Relaxed point defects in WTeS (Cm)

Each is one defect in a periodic cell, named by the atoms that it adds and removes. Nearby atoms may have rearranged, and its site needn't be the most stable one. Unless it was free, the lattice is the bulk crystal's, which may come from another functional.

W in place of one S atom (S17Te18W19, charge -3, atomic moments summing to 0.8 μB), relaxed in r2SCAN+rVV10:
54
Lattice="0 -9.9762 0 8.6562 -4.9881 -0.2101 -2.3706 0 13.9987" pbc="T T T"
Te 5.019 -3.201 1.294
Te 8.074 -11.622 1.488
Te 2.301 -8.281 1.512
Te 7.98 -8.246 1.456
Te 5.148 -6.593 1.491
Te 2.214 -1.529 1.572
S 2.275 -4.767 1.837
S 8.025 -4.892 1.919
S 5.229 -9.933 2.051
W 6.826 -13.294 3.282
W 4.149 -4.817 3.343
W 4.198 -11.622 3.422
W 4.214 -8.279 3.435
W 7.097 -6.525 3.378
W 1.598 -6.442 3.357
W 7.213 -9.986 3.459
W 1.361 -3.251 3.471
W 1.33 -9.883 3.563
W -0.192 -7.162 4.844
S 5.162 -6.523 4.792
S 5.109 -13.243 4.898
S 2.324 -11.559 4.934
S 2.333 -8.197 4.96
S -0.518 -3.23 5.006
Te 5.28 -9.976 5.346
Te 2.304 -4.876 5.415
Te -0.595 -9.841 5.582
Te 6.866 -11.701 8.254
Te 6.817 -8.367 8.33
Te 1.065 -8.379 8.429
Te 3.953 -6.72 8.379
Te 3.938 -3.374 8.411
Te 1.068 -1.731 8.474
S 6.835 -5.057 8.823
S 3.936 -10.045 8.88
S 1.051 -5.06 8.936
W 5.938 -13.346 10.26
W 5.891 -10.073 10.267
W 3.038 -8.384 10.339
W 5.898 -6.707 10.29
W 3.003 -5.077 10.334
W 3.032 -11.693 10.364
W 0.135 -10.058 10.423
W 0.132 -6.711 10.404
W 0.149 -3.413 10.413
S 4.037 -13.378 11.757
S 1.13 -11.711 11.848
S 1.141 -8.374 11.832
S 4.016 -6.711 11.776
S -1.744 -6.709 11.916
S -1.756 -3.397 11.901
Te 4.028 -10.031 12.286
Te 1.137 -5.065 12.334
Te -1.759 -10.022 12.409

W in place of one Te atom (S18Te17W19, charge +2), relaxed in r2SCAN+rVV10:
54
Lattice="0 -9.9762 0 8.6562 -4.9881 -0.2101 -2.3706 0 13.9987" pbc="T T T"
Te 8.016 -11.554 1.215
Te 7.835 -8.168 1.201
Te 2.36 -8.099 1.32
Te 5.159 -3.398 1.3
Te 2.244 -1.6 1.362
W 4.984 -6.517 1.528
S 5.102 -9.932 1.845
S 8.04 -4.88 1.751
S 2.191 -4.881 1.931
W 7.133 -13.205 3.196
W 7.071 -9.929 3.181
W 6.937 -6.503 3.179
W 4.196 -11.651 3.264
W 1.37 -9.871 3.298
W 4.296 -8.151 3.286
W 4.193 -5.018 3.327
W 1.227 -3.197 3.323
W 1.29 -6.564 3.359
S 5.238 -13.255 4.692
S 2.308 -11.548 4.732
S 2.333 -8.208 4.748
S -0.585 -6.561 4.845
S -0.661 -3.212 4.79
S 5.199 -6.562 4.889
Te 5.218 -9.967 5.19
Te -0.52 -9.879 5.31
Te 2.222 -4.871 5.285
Te 6.871 -11.72 8.427
Te 6.868 -8.393 8.458
Te 3.982 -6.732 8.509
Te 3.973 -3.409 8.497
Te 1.088 -8.403 8.568
Te 1.087 -1.766 8.583
S 6.866 -5.084 8.934
S 3.989 -10.062 8.994
S 1.101 -5.076 9.086
W 5.946 -13.389 10.365
W 3.064 -11.737 10.449
W 5.948 -10.072 10.386
W 3.065 -8.402 10.439
W 5.938 -6.749 10.409
W 0.176 -10.075 10.524
W 0.18 -6.758 10.526
W 3.066 -5.081 10.46
W 0.184 -3.43 10.548
S 4.069 -13.382 11.874
S 1.179 -11.724 11.946
S 1.186 -8.411 11.94
S 4.038 -6.738 11.901
S -1.714 -6.742 12.011
S -1.709 -3.419 12.031
Te 4.046 -10.061 12.35
Te -1.72 -10.04 12.499
Te 1.209 -5.142 12.472

W in place of one Te atom (S18Te17W19, charge +1, atomic moments summing to 0.9 μB), relaxed in r2SCAN+rVV10:
54
Lattice="0 -9.9762 0 8.6562 -4.9881 -0.2101 -2.3706 0 13.9987" pbc="T T T"
Te 7.81 -8.129 1.228
Te 8.009 -11.542 1.252
Te 2.37 -8.064 1.344
Te 5.161 -3.426 1.322
Te 2.246 -1.585 1.387
W 4.957 -6.554 1.471
S 8.039 -4.87 1.77
S 5.103 -9.915 1.86
S 2.173 -4.854 1.948
W 7.132 -13.206 3.21
W 7.069 -9.903 3.201
W 6.95 -6.483 3.217
W 4.197 -11.64 3.277
W 1.372 -9.855 3.32
W 4.294 -8.15 3.32
W 4.191 -5.037 3.32
W 1.217 -3.17 3.348
W 1.281 -6.534 3.377
S 5.214 -13.263 4.701
S 2.311 -11.531 4.752
S 2.332 -8.186 4.769
S -0.664 -3.192 4.818
S -0.598 -6.548 4.869
S 5.194 -6.542 4.891
Te 5.209 -9.96 5.207
Te -0.513 -9.871 5.333
Te 2.217 -4.844 5.287
Te 6.876 -11.734 8.411
Te 6.872 -8.406 8.441
Te 3.987 -6.745 8.492
Te 3.979 -3.42 8.479
Te 1.095 -8.415 8.552
Te 1.093 -1.778 8.565
S 6.871 -5.097 8.917
S 3.994 -10.075 8.977
S 1.104 -5.089 9.069
W 5.952 -13.402 10.349
W 3.07 -11.747 10.433
W 5.951 -10.085 10.37
W 3.07 -8.415 10.423
W 5.944 -6.76 10.391
W 3.069 -5.092 10.44
W 0.18 -10.087 10.506
W 0.184 -6.771 10.509
W 0.189 -3.443 10.531
S 4.074 -13.395 11.858
S 1.184 -11.736 11.931
S 1.191 -8.425 11.924
S 4.042 -6.749 11.882
S -1.71 -6.755 11.997
S -1.705 -3.432 12.016
Te 4.051 -10.071 12.336
Te -1.715 -10.052 12.485
Te 1.211 -5.151 12.453

W in place of one Te atom (S18Te17W19, charge -1, atomic moments summing to 2.5 μB), loosely relaxed in r2SCAN+rVV10:
54
Lattice="0 -9.9762 0 8.6562 -4.9881 -0.2101 -2.3706 0 13.9987" pbc="T T T"
Te 8.024 -11.548 1.289
Te 7.805 -8.148 1.285
Te 2.401 -8.077 1.418
Te 5.154 -3.421 1.372
Te 2.245 -1.585 1.444
W 5.067 -6.561 1.535
S 8.066 -4.872 1.803
S 5.103 -9.95 1.887
S 2.188 -4.853 1.953
W 7.157 -13.21 3.245
W 7.052 -9.943 3.246
W 4.198 -11.646 3.335
W 6.997 -6.461 3.256
W 1.377 -9.855 3.374
W 4.323 -8.208 3.351
W 1.291 -6.515 3.403
W 4.154 -5.019 3.353
W 1.238 -3.193 3.389
S 5.225 -13.283 4.735
S 2.307 -11.541 4.803
S 2.366 -8.181 4.797
S -0.574 -6.555 4.915
S 5.202 -6.551 4.886
S -0.661 -3.204 4.853
Te 5.206 -9.983 5.27
Te 2.224 -4.845 5.341
Te -0.496 -9.858 5.387
Te 6.862 -11.731 8.37
Te 6.853 -8.398 8.386
Te 3.971 -6.738 8.444
Te 3.968 -3.412 8.44
Te 1.084 -8.404 8.511
Te 1.082 -1.767 8.516
S 3.979 -10.069 8.939
S 6.858 -5.091 8.875
S 1.09 -5.085 9.02
W 5.942 -13.4 10.312
W 5.938 -10.075 10.326
W 5.93 -6.752 10.345
W 3.055 -11.74 10.395
W 3.057 -8.406 10.384
W 3.05 -5.087 10.398
W 0.167 -10.078 10.463
W 0.173 -6.758 10.47
W 0.172 -3.436 10.474
S 4.059 -13.392 11.818
S 4.03 -6.74 11.841
S 1.166 -11.733 11.889
S 1.177 -8.413 11.888
S -1.724 -6.746 11.956
S -1.715 -3.424 11.974
Te 4.043 -10.063 12.306
Te 1.189 -5.127 12.417
Te -1.72 -10.053 12.453

One W vacancy (S36Te36W35, charge -4), relaxed in r2SCAN+rVV10:
107
Lattice="6.9561 -9.9762 -7.1394 6.9561 9.9762 -7.1394 3.4002 0 13.8587" pbc="T T T"
S 13.276 0.038 -12.088
W 12.34 -1.654 -10.674
W 12.251 1.673 -10.655
S 10.437 -1.655 -9.197
S 10.363 1.655 -9.19
Te 13.352 0.034 -8.764
Te 10.441 -5 -8.702
Te 10.368 4.986 -8.702
Te 12.06 -3.306 -5.653
Te 12.086 3.307 -5.696
Te 6.197 -6.684 -5.557
Te 9.191 -1.66 -5.587
Te 9.186 1.672 -5.597
Te 6.333 -3.391 -5.463
Te 6.297 3.323 -5.512
Te 6.3 6.67 -5.489
S 12.078 0.007 -5.186
S 9.188 4.973 -5.11
S 6.308 -0.019 -5.016
S 9.144 -5.055 -4.833
W 14.045 0.016 -3.814
W 11.156 -4.917 -3.666
W 11.165 -1.631 -3.703
W 11.169 1.671 -3.727
W 11.155 4.963 -3.74
W 5.247 -5.017 -3.572
W 8.323 -3.264 -3.589
W 5.384 -1.684 -3.559
W 8.28 0.018 -3.645
W 5.386 1.654 -3.568
W 8.276 3.319 -3.639
W 5.376 4.983 -3.557
W 8.283 6.607 -3.625
S 15.043 -1.635 -2.366
S 15.054 1.663 -2.374
S 9.291 -8.338 -2.337
S 6.338 -6.627 -2.272
S 12.186 -3.274 -2.26
S 12.176 3.326 -2.303
S 6.38 -3.387 -2.164
S 9.298 -1.598 -2.18
S 9.287 1.666 -2.215
S 9.3 8.244 -2.196
S 3.482 -1.671 -2.076
S 3.495 1.652 -2.08
S 6.386 3.316 -2.137
S 6.387 6.64 -2.128
Te 12.182 0.027 -1.803
Te 9.292 4.958 -1.72
Te 9.312 -4.902 -1.605
Te 6.384 -0.016 -1.649
Te 10.902 -6.652 1.313
Te 10.911 -3.322 1.315
Te 13.776 -1.655 1.298
Te 13.764 1.677 1.281
Te 10.845 3.31 1.334
Te 10.863 6.652 1.329
Te 8.023 -8.303 1.373
Te 8.008 -1.693 1.381
Te 7.954 1.669 1.4
Te 7.993 8.313 1.38
Te 5.115 -3.342 1.452
Te 2.221 -1.666 1.549
Te 2.242 1.574 1.51
Te 5.02 3.319 1.522
S 10.866 -0.009 1.814
S 8.023 -5 1.864
S 5.136 -0.06 1.933
S 7.964 4.985 1.896
W 12.853 -3.326 3.238
W 12.79 -0.009 3.232
W 12.796 3.329 3.215
W 9.98 -8.314 3.268
W 7.104 -6.654 3.333
W 9.969 -4.989 3.261
W 7.091 -3.358 3.327
W 9.965 -1.682 3.275
W 7.075 -0.044 3.339
W 9.927 1.644 3.276
W 9.923 4.987 3.275
W 7.089 6.681 3.35
W 9.958 8.327 3.266
W 4.214 -1.703 3.413
W 4.22 1.549 3.42
W 7.042 3.319 3.354
W 1.353 -0.065 3.542
S 10.965 -6.651 4.702
S 10.958 -3.338 4.716
S 10.906 3.316 4.707
S 10.923 6.655 4.707
S 5.215 -3.372 4.838
S 8.077 -1.701 4.768
S 8.044 1.644 4.771
S 5.137 3.302 4.833
Te 10.913 -0.013 5.213
Te 8.095 -5.001 5.267
Te 8.046 4.984 5.271
Te 5.221 -0.067 5.352
Te 6.833 -1.69 8.41
Te 6.823 1.66 8.406
S 6.738 -4.989 8.869
S 3.946 -0.001 8.948
S 6.825 4.995 8.912
W 5.893 -0.006 10.347
W 5.855 -3.331 10.358
W 5.901 3.322 10.354
Te 4.013 0 12.343

One Te vacancy (S36Te35W36, charge -2), relaxed in r2SCAN+rVV10:
107
Lattice="6.9561 -9.9762 -7.1394 6.9561 9.9762 -7.1394 3.4002 0 13.8587" pbc="T T T"
S 13.338 0.037 -12.253
W 12.389 -1.636 -10.805
W 12.375 1.668 -10.788
S 10.499 -1.645 -9.304
S 10.476 1.656 -9.301
Te 13.404 0.016 -8.881
Te 10.497 -5.006 -8.793
Te 10.464 4.979 -8.802
Te 9.214 1.661 -5.664
Te 12.1 3.315 -5.727
Te 6.389 -6.659 -5.569
Te 12.061 -3.582 -5.627
Te 6.34 -3.331 -5.588
Te 9.239 -1.7 -5.644
Te 6.332 3.325 -5.6
Te 6.349 6.674 -5.604
S 12.098 -0.056 -5.237
S 9.225 5.005 -5.171
S 9.276 -5.012 -5.096
S 6.334 -0.005 -5.112
W 11.187 -1.718 -3.758
W 14.048 -0.029 -3.846
W 11.182 1.642 -3.789
W 11.182 4.994 -3.785
W 8.29 -3.331 -3.679
W 5.399 -1.666 -3.657
W 8.291 -0.005 -3.721
W 5.41 1.662 -3.655
W 8.297 3.332 -3.717
W 5.411 4.997 -3.66
W 8.311 6.682 -3.721
W 8.318 -6.607 -3.643
W 11.134 -5.081 -3.568
W 5.394 -4.994 -3.65
S 15.054 -1.678 -2.397
S 15.058 1.639 -2.42
S 12.172 3.315 -2.36
S 9.403 -8.29 -2.283
S 12.16 -3.341 -2.261
S 9.292 -1.658 -2.277
S 9.294 1.66 -2.293
S 9.317 8.355 -2.3
S 6.387 -6.648 -2.199
S 6.377 -3.324 -2.215
S 3.512 -1.669 -2.16
S 3.522 1.648 -2.161
S 6.405 3.331 -2.223
S 6.414 6.672 -2.233
Te 12.166 -0.014 -1.861
Te 9.288 5.005 -1.801
Te 9.215 -4.949 -1.678
Te 6.401 -0.005 -1.737
Te 13.803 -1.666 1.189
Te 13.805 1.68 1.184
Te 8.018 -8.339 1.346
Te 10.896 -6.662 1.276
Te 10.912 -3.316 1.285
Te 10.862 3.303 1.275
Te 10.873 6.639 1.276
Te 5.161 -3.302 1.42
Te 8.02 -1.635 1.377
Te 7.857 1.741 1.365
Te 7.967 8.231 1.374
Te 2.287 -1.602 1.482
Te 2.501 1.827 1.55
S 8.034 -4.994 1.847
S 10.883 0.012 1.763
S 5.205 0.089 1.943
S 7.917 4.863 1.976
W 12.871 0.005 3.123
W 12.867 3.318 3.134
W 9.989 -8.327 3.223
W 9.993 -4.995 3.226
W 12.895 -3.327 3.151
W 9.999 -1.661 3.232
W 9.94 1.666 3.23
W 9.981 4.967 3.24
W 9.975 8.296 3.227
W 7.111 -6.665 3.293
W 7.119 -3.333 3.309
W 7.146 0.028 3.347
W 4.253 -1.638 3.364
W 1.39 0.064 3.423
W 4.474 1.847 3.432
W 7.063 6.612 3.365
W 6.979 3.162 3.465
S 11.001 -6.661 4.645
S 10.986 3.314 4.641
S 11.008 -3.332 4.652
S 8.129 -1.679 4.749
S 10.984 6.636 4.654
S 5.224 -3.321 4.794
S 8.141 1.643 4.84
Te 11.007 0.008 5.129
S 5.221 3.375 5.076
Te 8.111 -5.01 5.221
Te 5.228 0.009 5.306
Te 8.113 4.948 5.261
Te 6.828 -1.686 8.323
Te 6.837 1.663 8.327
S 6.837 -4.995 8.817
S 6.848 4.989 8.822
S 3.938 -0.018 8.9
W 5.906 -3.336 10.278
W 5.91 -0.01 10.267
W 5.926 3.321 10.278
Te 4.042 -0.007 12.276
